Relaxed structures: I4/mmm In(101) on Imma Zn2SnO4(010) [spinel (110)]

11 cells of In(101) on 2 of Zn2SnO4(010), with [1-2-1] along [001]; the film is strained by +1.9% and −2.9% in the plane and +1.2% along its normal. The learned potential PET-MAD placed the film on the substrate, for up to three pairs of terminations. DFT then relaxed up to 6 Å on each side of the interface, with the rest of the substrate held and the rest of the film rigid, and the same atoms of each slab alone.

The interface (In55O128Sn32Zn64), relaxed in r2SCAN+rVV10:
279
Lattice="0 8.6596 0 -11.9688 0 0 0 0 50.4" pbc="T T F"
O -10.431 4.571 6.97
O -7.521 4.571 6.968
O -4.446 4.571 6.97
O -1.537 4.571 6.968
O -10.515 8.418 6.968
O -7.44 8.416 6.969
O -4.531 8.418 6.968
O -1.456 8.416 6.969
Zn -10.473 6.496 7.206
Zn -7.479 6.494 7.204
Zn -4.488 6.496 7.206
Zn -1.495 6.494 7.204
Zn -8.977 0.754 7.399
Zn -2.993 0.754 7.399
Zn -11.968 3.574 7.399
Zn -5.983 3.574 7.399
Sn -5.984 0.033 8.359
Sn 0 0.033 8.359
Sn -8.975 4.294 8.36
Sn -2.99 4.294 8.36
O -5.986 2.065 8.545
O -0.001 2.065 8.545
O -8.978 2.263 8.546
O -2.993 2.263 8.546
O -8.976 6.356 8.518
O -2.991 6.356 8.518
O -5.984 6.633 8.519
O 0.001 6.633 8.519
O -10.578 0.06 10.006
O -7.376 0.06 10.006
O -4.593 0.06 10.006
O -1.391 0.06 10.006
O -10.368 4.268 10.006
O -7.584 4.269 10.007
O -4.384 4.268 10.006
O -1.6 4.269 10.007
Zn -10.473 2.165 10.06
Zn -7.481 2.165 10.06
Zn -4.488 2.165 10.06
Zn -1.496 2.165 10.06
Zn -5.984 5.482 10.093
Zn 0 5.482 10.093
Zn -8.976 7.506 10.093
Zn -2.992 7.506 10.093
O -5.986 2.042 11.486
O -0.002 2.042 11.486
O -8.978 2.287 11.486
O -2.993 2.287 11.486
Sn -5.984 0 11.565
Sn 0 0 11.565
Sn -8.977 4.33 11.565
Sn -2.992 4.33 11.565
O -8.977 6.368 11.671
O -2.992 6.368 11.671
O -5.984 6.622 11.671
O 0 6.622 11.671
Zn -8.977 1.222 13.124
Zn -2.992 1.222 13.124
Zn -5.984 3.108 13.124
Zn 0 3.108 13.124
O -10.376 4.335 13.124
O -7.577 4.335 13.124
O -4.391 4.335 13.124
O -1.593 4.335 13.124
Zn -10.473 6.495 13.124
Zn -7.481 6.495 13.124
Zn -4.488 6.495 13.124
Zn -1.496 6.495 13.124
O -10.57 8.654 13.124
O -7.384 8.654 13.124
O -4.585 8.654 13.124
O -1.399 8.654 13.124
O -8.977 6.368 14.578
O -2.992 6.368 14.578
O -5.984 6.622 14.578
O 0 6.622 14.578
Sn -5.984 0 14.683
Sn 0 0 14.683
Sn -8.977 4.33 14.683
Sn -2.992 4.33 14.683
O -5.984 2.038 14.789
O 0 2.038 14.789
O -8.977 2.292 14.789
O -2.992 2.292 14.789
O -10.57 0.006 16.242
O -7.384 0.006 16.242
O -4.585 0.006 16.242
O -1.399 0.006 16.242
Zn -10.473 2.165 16.242
Zn -7.481 2.165 16.242
Zn -4.488 2.165 16.242
Zn -1.496 2.165 16.242
O -10.376 4.324 16.242
O -7.577 4.324 16.242
O -4.391 4.324 16.242
O -1.593 4.324 16.242
Zn -5.984 5.552 16.242
Zn 0 5.552 16.242
Zn -8.977 7.438 16.242
Zn -2.992 7.438 16.242
O -5.984 2.038 17.696
O 0 2.038 17.696
O -8.977 2.292 17.696
O -2.992 2.292 17.696
Sn -5.984 0 17.801
Sn 0 0 17.801
Sn -8.977 4.33 17.801
Sn -2.992 4.33 17.801
O -8.977 6.368 17.907
O -2.992 6.368 17.907
O -5.984 6.622 17.907
O 0 6.622 17.907
Zn -8.977 1.222 19.36
Zn -2.992 1.222 19.36
Zn -5.984 3.108 19.36
Zn 0 3.108 19.36
O -10.376 4.335 19.36
O -7.577 4.335 19.36
O -4.391 4.335 19.36
O -1.593 4.335 19.36
Zn -10.473 6.495 19.36
Zn -7.481 6.495 19.36
Zn -4.488 6.495 19.36
Zn -1.496 6.495 19.36
O -10.57 8.654 19.36
O -7.384 8.654 19.36
O -4.585 8.654 19.36
O -1.399 8.654 19.36
O -8.977 6.368 20.814
O -2.992 6.368 20.814
O -5.984 6.622 20.814
O 0 6.622 20.814
Sn -5.984 0 20.919
Sn 0 0 20.919
Sn -8.977 4.33 20.919
Sn -2.992 4.33 20.919
O -5.984 2.038 21.025
O 0 2.038 21.025
O -8.977 2.292 21.025
O -2.992 2.292 21.025
O -10.57 0.006 22.478
O -7.384 0.006 22.478
O -4.585 0.006 22.478
O -1.399 0.006 22.478
Zn -10.473 2.165 22.478
Zn -7.481 2.165 22.478
Zn -4.488 2.165 22.478
Zn -1.496 2.165 22.478
O -10.376 4.324 22.478
O -7.577 4.324 22.478
O -4.391 4.324 22.478
O -1.593 4.324 22.478
Zn -5.984 5.552 22.478
Zn 0 5.552 22.478
Zn -8.977 7.438 22.478
Zn -2.992 7.438 22.478
O -5.984 2.038 23.932
O 0 2.038 23.932
O -8.977 2.292 23.932
O -2.992 2.292 23.932
Sn -5.984 0 24.037
Sn 0 0 24.037
Sn -8.977 4.33 24.037
Sn -2.992 4.33 24.037
O -8.977 6.368 24.143
O -2.992 6.368 24.143
O -5.984 6.622 24.143
O 0 6.622 24.143
O -10.574 0.004 25.599
O -7.383 0.006 25.594
O -4.587 0.006 25.596
O -1.397 0.004 25.597
Zn -8.98 1.229 25.595
Zn -2.991 1.229 25.596
Zn -5.984 3.104 25.594
Zn 0 3.104 25.593
O -10.375 4.329 25.597
O -7.58 4.328 25.597
O -4.388 4.326 25.598
O -1.596 4.328 25.597
Zn -10.475 6.496 25.584
Zn -7.483 6.497 25.583
Zn -4.488 6.495 25.581
Zn -1.496 6.495 25.586
O -2.994 6.348 27.006
O -8.979 6.352 27.007
O -5.984 6.643 27
O -0.001 6.644 27.012
Sn -5.986 0.026 27.152
Sn -0.002 0.027 27.16
Sn -8.978 4.31 27.156
Sn -2.991 4.306 27.158
O -5.986 2.06 27.271
O 0.001 2.062 27.267
O -8.981 2.275 27.268
O -2.994 2.271 27.271
Zn -11.965 5.492 28.59
Zn -5.972 5.477 28.561
Zn -8.999 7.51 28.577
Zn -3 7.511 28.572
O -1.384 0.001 28.721
Zn -10.478 2.174 28.746
Zn -7.483 2.166 28.741
Zn -1.499 2.17 28.743
O -7.595 4.343 28.717
O -4.357 4.335 28.73
O -1.612 4.34 28.724
O -10.34 4.353 28.734
O -7.371 8.648 28.711
O -4.623 8.649 28.728
O -10.612 8.657 28.738
Zn -4.492 2.166 28.753
O -5.995 1.934 30.136
O -0.009 1.972 30.128
O -8.974 2.388 30.12
O -2.991 2.38 30.137
Sn -8.949 4.55 30.305
Sn -2.971 4.537 30.314
O -5.975 6.391 30.253
O -0.005 6.412 30.281
O -8.959 6.604 30.275
O -2.965 6.591 30.259
Sn -6.018 8.439 30.293
Sn -0.034 8.47 30.319
In -9.062 1.632 32.118
In -3.14 1.61 32.125
In -11.906 2.78 32.108
In -5.971 2.658 32.158
In -5.663 5.585 32.196
In -9.325 7.382 32.221
In -3.172 7.354 32.23
In -11.864 5.67 32.269
In -8.384 4.487 33.221
In -6.541 8.415 33.206
In -0.595 0.118 33.28
In -2.621 4.365 33.332
In -1.451 6.517 35.117
In -6.147 1.804 35.32
In -9.044 2.346 35.257
In -5.051 4.658 35.327
In -7.676 6.563 35.347
In -4.292 7.727 35.334
In -10.325 8.269 35.313
In -3.091 1.973 35.37
In -0.175 2.523 35.437
In -10.684 5.184 35.387
In -4.838 0.504 38.094
In -1.574 1.292 38.094
In -10.278 2.079 38.094
In -7.014 2.866 38.094
In -3.75 3.653 38.094
In -0.486 4.441 38.094
In -9.19 5.228 38.094
In -5.926 6.015 38.094
In -2.662 6.802 38.094
In -11.366 7.589 38.094
In -8.102 8.377 38.094
In -2.984 0.006 40.747
In -11.688 0.793 40.747
In -8.424 1.58 40.747
In -5.16 2.368 40.747
In -1.896 3.155 40.747
In -10.6 3.942 40.747
In -7.336 4.729 40.747
In -4.072 5.516 40.747
In -0.808 6.304 40.747
In -9.512 7.091 40.747
In -6.248 7.878 40.747
In -9.826 0.323 43.46
In -6.562 1.11 43.46
In -3.298 1.897 43.46
In -0.034 2.684 43.46
In -8.738 3.472 43.46
In -5.474 4.259 43.46
In -2.21 5.046 43.46
In -10.914 5.833 43.46
In -7.65 6.621 43.46
In -4.386 7.408 43.46
In -1.122 8.195 43.46

The strained slab of I4/mmm In(101) alone (In55), relaxed in r2SCAN+rVV10:
55
Lattice="0 8.6596 0 -11.9688 0 0 0 0 24" pbc="T T F"
In -11.963 0.624 6.641
In -8.703 1.412 6.642
In -5.434 2.198 6.644
In -2.172 2.986 6.644
In -10.879 3.775 6.638
In -7.611 4.556 6.639
In -4.348 5.35 6.643
In -1.087 6.136 6.638
In -9.788 6.919 6.641
In -6.528 7.709 6.643
In -3.26 8.498 6.639
In -10.005 0.216 9.321
In -6.745 1.01 9.322
In -3.476 1.794 9.323
In -0.211 2.579 9.32
In -8.921 3.372 9.32
In -5.652 4.157 9.322
In -2.388 4.944 9.322
In -11.098 5.73 9.319
In -7.83 6.515 9.321
In -4.567 7.309 9.321
In -1.303 8.091 9.32
In -4.799 0.608 12.005
In -1.535 1.395 12.005
In -10.239 2.183 12.005
In -6.975 2.97 12.005
In -3.711 3.757 12.005
In -0.446 4.544 12.005
In -9.151 5.332 12.005
In -5.887 6.119 12.005
In -2.623 6.906 12.005
In -11.327 7.693 12.005
In -8.063 8.481 12.005
In -2.945 0.11 14.658
In -11.649 0.897 14.658
In -8.385 1.684 14.658
In -5.121 2.471 14.658
In -1.857 3.259 14.658
In -10.561 4.046 14.658
In -7.297 4.833 14.658
In -4.033 5.62 14.658
In -0.769 6.408 14.658
In -9.473 7.195 14.658
In -6.209 7.982 14.658
In -9.787 0.427 17.372
In -6.523 1.214 17.372
In -3.259 2.001 17.372
In -11.963 2.788 17.372
In -8.699 3.576 17.372
In -5.435 4.363 17.372
In -2.171 5.15 17.372
In -10.875 5.937 17.372
In -7.611 6.724 17.372
In -4.347 7.512 17.372
In -1.083 8.299 17.372

The interface (In55O128Sn32Zn64), relaxed in r2SCAN+rVV10:
279
Lattice="0 8.6596 0 -11.9688 0 0 0 0 50.4" pbc="T T F"
O -11.963 2.157 6.879
O -8.974 2.173 6.874
O -5.979 2.157 6.879
O -2.989 2.173 6.874
O -8.975 6.004 6.968
O -2.99 6.004 6.968
O -11.964 6.984 6.972
O -5.98 6.984 6.972
Sn -11.966 0.271 7.116
Sn -5.982 0.271 7.116
Sn -8.976 4.059 7.115
Sn -2.991 4.059 7.115
Zn -10.467 6.497 8.354
Zn -7.476 6.492 8.353
Zn -4.483 6.497 8.354
Zn -1.492 6.492 8.353
O -10.53 0.024 8.592
O -7.42 0.022 8.589
O -4.546 0.024 8.592
O -1.435 0.022 8.589
Zn -8.974 1.258 8.607
Zn -2.99 1.258 8.607
Zn -5.984 3.07 8.611
Zn 0.001 3.07 8.611
O -10.412 4.306 8.59
O -7.54 4.306 8.591
O -4.428 4.306 8.59
O -1.555 4.306 8.591
O -8.978 6.412 9.907
O -2.993 6.412 9.907
O -5.986 6.577 9.907
O -0.001 6.577 9.907
Sn -8.976 4.396 10.131
Sn -2.992 4.396 10.131
Sn -5.984 8.593 10.13
Sn 0 8.593 10.13
O -5.984 1.984 10.245
O 0 1.984 10.245
O -8.976 2.345 10.243
O -2.991 2.345 10.243
Zn -5.984 5.582 11.63
Zn 0.001 5.582 11.63
Zn -8.976 7.408 11.631
Zn -2.992 7.408 11.631
Zn -10.47 2.163 11.661
Zn -7.478 2.166 11.662
Zn -4.486 2.163 11.661
Zn -1.494 2.166 11.662
O -10.379 4.351 11.671
O -7.573 4.352 11.671
O -4.394 4.351 11.671
O -1.589 4.352 11.671
O -10.567 8.638 11.671
O -7.386 8.639 11.671
O -4.582 8.638 11.671
O -1.402 8.639 11.671
O -5.984 2.038 13.113
O 0 2.038 13.113
O -8.977 2.292 13.113
O -2.992 2.292 13.113
Sn -5.984 0 13.219
Sn 0 0 13.219
Sn -8.977 4.33 13.219
Sn -2.992 4.33 13.219
O -8.977 6.368 13.324
O -2.992 6.368 13.324
O -5.984 6.622 13.324
O 0 6.622 13.324
Zn -8.977 1.222 14.778
Zn -2.992 1.222 14.778
Zn -5.984 3.108 14.778
Zn 0 3.108 14.778
O -10.376 4.335 14.778
O -7.577 4.335 14.778
O -4.391 4.335 14.778
O -1.593 4.335 14.778
Zn -10.473 6.495 14.778
Zn -7.481 6.495 14.778
Zn -4.488 6.495 14.778
Zn -1.496 6.495 14.778
O -10.57 8.654 14.778
O -7.384 8.654 14.778
O -4.585 8.654 14.778
O -1.399 8.654 14.778
O -8.977 6.368 16.232
O -2.992 6.368 16.232
O -5.984 6.622 16.232
O 0 6.622 16.232
Sn -5.984 0 16.337
Sn 0 0 16.337
Sn -8.977 4.33 16.337
Sn -2.992 4.33 16.337
O -5.984 2.038 16.442
O 0 2.038 16.442
O -8.977 2.292 16.442
O -2.992 2.292 16.442
O -10.57 0.006 17.896
O -7.384 0.006 17.896
O -4.585 0.006 17.896
O -1.399 0.006 17.896
Zn -10.473 2.165 17.896
Zn -7.481 2.165 17.896
Zn -4.488 2.165 17.896
Zn -1.496 2.165 17.896
O -10.376 4.324 17.896
O -7.577 4.324 17.896
O -4.391 4.324 17.896
O -1.593 4.324 17.896
Zn -5.984 5.552 17.896
Zn 0 5.552 17.896
Zn -8.977 7.438 17.896
Zn -2.992 7.438 17.896
O -5.984 2.038 19.349
O 0 2.038 19.349
O -8.977 2.292 19.349
O -2.992 2.292 19.349
Sn -5.984 0 19.455
Sn 0 0 19.455
Sn -8.977 4.33 19.455
Sn -2.992 4.33 19.455
O -8.977 6.368 19.56
O -2.992 6.368 19.56
O -5.984 6.622 19.56
O 0 6.622 19.56
Zn -8.977 1.222 21.014
Zn -2.992 1.222 21.014
Zn -5.984 3.108 21.014
Zn 0 3.108 21.014
O -10.376 4.335 21.014
O -7.577 4.335 21.014
O -4.391 4.335 21.014
O -1.593 4.335 21.014
Zn -10.473 6.495 21.014
Zn -7.481 6.495 21.014
Zn -4.488 6.495 21.014
Zn -1.496 6.495 21.014
O -10.57 8.654 21.014
O -7.384 8.654 21.014
O -4.585 8.654 21.014
O -1.399 8.654 21.014
O -8.977 6.368 22.467
O -2.992 6.368 22.467
O -5.984 6.622 22.467
O 0 6.622 22.467
Sn -5.984 0 22.573
Sn 0 0 22.573
Sn -8.977 4.33 22.573
Sn -2.992 4.33 22.573
O -5.984 2.038 22.678
O 0 2.038 22.678
O -8.977 2.292 22.678
O -2.992 2.292 22.678
O -10.57 0.006 24.132
O -7.384 0.006 24.132
O -4.585 0.006 24.132
O -1.399 0.006 24.132
Zn -10.473 2.165 24.132
Zn -7.481 2.165 24.132
Zn -4.488 2.165 24.132
Zn -1.496 2.165 24.132
O -10.376 4.324 24.132
O -7.577 4.324 24.132
O -4.391 4.324 24.132
O -1.593 4.324 24.132
Zn -5.984 5.552 24.132
Zn 0 5.552 24.132
Zn -8.977 7.438 24.132
Zn -2.992 7.438 24.132
O -5.982 2.035 25.574
O -0.002 2.042 25.584
O -8.977 2.288 25.579
O -2.993 2.293 25.584
Sn -5.983 0 25.688
Sn -0.001 0.004 25.681
Sn -8.98 4.322 25.691
Sn -2.99 4.323 25.706
O -8.977 6.362 25.779
O -2.994 6.364 25.792
O -5.979 6.62 25.787
O -0.004 6.626 25.774
Zn -8.981 1.194 27.207
Zn -2.989 1.194 27.209
Zn -0.004 3.145 27.217
Zn -5.98 3.159 27.184
O -7.591 4.345 27.238
Zn -10.466 6.492 27.191
Zn -7.477 6.48 27.199
Zn -4.478 6.487 27.223
Zn -1.51 6.5 27.206
O -10.573 8.64 27.23
O -7.382 8.63 27.242
O -4.585 8.633 27.245
O -1.396 8.643 27.235
O -10.364 4.348 27.257
O -4.368 4.351 27.28
O -1.605 4.359 27.277
O -0.004 6.62 28.621
O -8.964 6.378 28.678
O -2.995 6.381 28.735
O -5.974 6.609 28.678
O -5.99 2.034 28.806
Sn -5.987 8.636 28.821
Sn -11.966 8.654 28.808
O 0 2.046 28.872
O -9.029 2.261 28.88
O -2.944 2.284 28.869
Sn -8.973 4.34 28.856
Sn -2.978 4.356 28.903
Zn -0.003 5.362 30.041
Zn -4.477 2.153 30.123
Zn -6.008 5.304 30.083
Zn -8.951 7.704 30.059
Zn -7.479 2.172 30.158
O -7.525 4.154 30.243
Zn -3.028 7.633 30.224
O -10.57 0.044 30.297
O -7.383 0.142 30.316
O -1.399 0.066 30.307
O -4.589 0.172 30.312
Zn -10.496 2.147 30.262
Zn -1.47 2.129 30.258
O -4.454 4.148 30.326
O -10.412 4.248 30.304
O -1.519 4.18 30.34
In -0.119 7.779 32.051
In -5.941 0.22 32.259
In -9.957 5.077 32.409
In -1.437 4.644 32.626
In -4.6 3.862 32.701
In -6.925 5.981 32.761
In -2.575 1.508 32.936
In -11.335 2.143 32.895
In -3.476 6.943 32.91
In -7.802 2.727 32.953
In -9.161 8.311 33.158
In -11.347 4.115 35.342
In -3.799 0.217 35.434
In -0.497 0.832 35.417
In -8.081 4.924 35.435
In -1.573 6.479 35.386
In -6.927 8.102 35.45
In -9.21 1.769 35.538
In -5.862 2.569 35.458
In -2.571 3.371 35.527
In -4.817 5.661 35.458
In -10.422 7.089 35.558
In -10.497 0.517 38.185
In -7.233 1.305 38.185
In -3.968 2.092 38.185
In -0.704 2.879 38.185
In -9.409 3.666 38.185
In -6.144 4.454 38.185
In -2.88 5.241 38.185
In -11.585 6.028 38.185
In -8.321 6.815 38.185
In -5.056 7.603 38.185
In -1.792 8.39 38.185
In -8.643 0.019 40.838
In -5.379 0.806 40.838
In -2.114 1.593 40.838
In -10.819 2.381 40.838
In -7.555 3.168 40.838
In -4.29 3.955 40.838
In -1.026 4.742 40.838
In -9.731 5.53 40.838
In -6.467 6.317 40.838
In -3.202 7.104 40.838
In -11.907 7.891 40.838
In -3.516 0.336 43.552
In -0.252 1.123 43.552
In -8.957 1.91 43.552
In -5.692 2.697 43.552
In -2.428 3.485 43.552
In -11.133 4.272 43.552
In -7.869 5.059 43.552
In -4.604 5.846 43.552
In -1.34 6.634 43.552
In -10.045 7.421 43.552
In -6.781 8.208 43.552
